Relaxed point defects in SrSb2O6 (P-31m)

Each is one defect in a periodic cell, named by the atoms that it adds and removes. Nearby atoms may have rearranged, and its site needn't be the most stable one. Unless it was free, the lattice is the bulk crystal's, which may come from another functional.

One interstitial H atom (HO96Sb32Sr16, charge +1), loosely relaxed in r2SCAN+rVV10:
145
Lattice="10.5635 9.1483 0 -10.5635 9.1483 0 0 9.1483 10.6912" pbc="T T T"
Sr -5.119 9.149 0.008
Sr 0.005 9.149 0.001
H -8.035 9.148 0.454
O -8.501 9.149 1.338
O 1.658 2.862 1.531
O 7.296 9.148 1.543
O 9.557 10.885 1.541
O 1.659 15.437 1.529
O -1.008 16.561 1.541
O -0.64 4.581 1.558
O -3.61 6.314 1.57
O 1.653 6.302 1.582
O -6.257 7.429 1.555
O -0.972 7.427 1.592
O 4.285 7.423 1.571
O -3.24 9.148 1.598
O 1.993 9.148 1.584
O -6.258 10.868 1.555
O -0.973 10.87 1.59
O 4.285 10.873 1.571
O -3.611 11.983 1.57
O 1.652 11.994 1.581
O 6.927 11.999 1.565
O -5.919 13.717 1.569
O -0.64 13.717 1.555
O 4.644 13.727 1.568
O -3.636 15.446 1.565
Sb -0.004 3.047 2.643
Sb -0.004 15.252 2.639
Sb 0.013 6.091 2.687
Sb -2.609 7.621 2.705
Sb 2.646 7.626 2.688
Sb -7.893 10.743 2.651
Sb -2.609 10.676 2.704
Sb 2.646 10.671 2.688
Sb 7.919 10.674 2.667
Sb -5.244 12.206 2.671
Sb 0.011 12.207 2.685
Sb 5.286 12.195 2.675
Sb -5.277 15.249 2.675
Sb 5.32 15.238 2.67
Sb 2.672 16.701 2.651
Sb -2.645 16.771 2.668
O 0.996 16.638 3.685
O 3.24 18.296 3.659
O 0.995 19.954 3.686
O 0.666 4.542 3.769
O -1.63 6.28 3.799
O -4.277 7.427 3.783
O 1.012 7.4 3.809
O -1.965 9.149 3.813
O 3.282 9.149 3.805
O -4.277 10.869 3.783
O 1.011 10.898 3.807
O 6.28 10.864 3.779
O -6.903 12.009 3.783
O -1.631 12.018 3.797
O 3.65 11.993 3.791
O 8.937 11.982 3.773
O -4.614 13.728 3.781
O 5.949 13.717 3.78
O 0.665 13.755 3.766
O 3.66 15.434 3.782
O -6.913 15.451 3.791
O -1.625 15.463 3.772
O -4.283 16.579 3.78
O -1.989 18.297 3.762
Sr -0.019 18.296 5.338
Sr 5.25 18.297 5.327
Sr 0.052 9.149 5.376
Sr 2.626 13.682 5.366
Sr 7.932 13.69 5.351
Sr -7.935 13.763 5.368
Sr -2.631 13.756 5.352
Sr -5.295 18.297 5.375
O -0.998 7.429 6.912
O -3.312 9.149 6.859
O -0.998 10.868 6.912
O -3.655 12.017 6.878
O 6.905 11.986 6.917
O -0.645 13.709 6.913
O 4.611 13.694 6.918
O -5.951 13.752 6.921
O 1.631 15.445 6.891
O 6.908 15.43 6.877
O -3.659 15.459 6.919
O -1.003 16.563 6.902
O 4.271 16.556 6.875
O -3.288 18.297 6.916
O 1.995 18.297 6.871
O -1.002 20.029 6.902
O 4.272 20.039 6.876
O 1.632 21.149 6.891
O -0.645 22.884 6.913
O 2.004 9.149 7.027
O 4.272 10.826 7.006
O 1.649 11.977 6.972
O -8.915 15.469 6.972
O -6.292 16.621 7.008
Sb -2.673 10.679 7.972
Sb -5.297 12.208 7.996
Sb -0.017 12.19 8.042
Sb 5.275 12.192 8.048
Sb -0.003 15.24 8.014
Sb 5.266 15.239 7.994
Sb -2.639 16.77 8.019
Sb 2.632 16.774 7.989
Sb 7.89 16.766 7.971
Sb -2.639 19.824 8.018
Sb 2.633 19.82 7.989
Sb -0.003 21.353 8.014
Sb -0.017 24.402 8.041
Sb 2.628 10.677 8.126
Sb -5.289 15.255 8.05
Sb -7.937 16.77 8.126
O -1.677 11.979 9.118
O -4.643 13.714 9.128
O 0.633 13.722 9.139
O 5.92 13.733 9.125
O -1.645 15.445 9.121
O 3.626 15.454 9.101
O 0.995 16.573 9.108
O 6.252 16.575 9.085
O -2.005 18.297 9.134
O 3.282 18.297 9.095
O 8.494 18.297 9.084
O -4.269 20.036 9.149
O 0.996 20.02 9.108
O 6.252 20.018 9.086
O -1.645 21.148 9.121
O 3.626 21.139 9.102
O 0.633 22.87 9.138
O -1.677 24.614 9.118
O 0.958 10.874 9.189
O 3.641 12.007 9.19
O -6.923 15.44 9.191
O -9.606 16.571 9.189
O -4.268 16.559 9.15
O -7.358 18.297 9.334
Sr 10.337 18.297 10.636
Sr -2.643 13.723 10.684
Sr 2.645 13.778 10.684
Sr 5.274 18.297 10.671
Sr 2.644 22.815 10.684
Sr -2.644 22.87 10.682
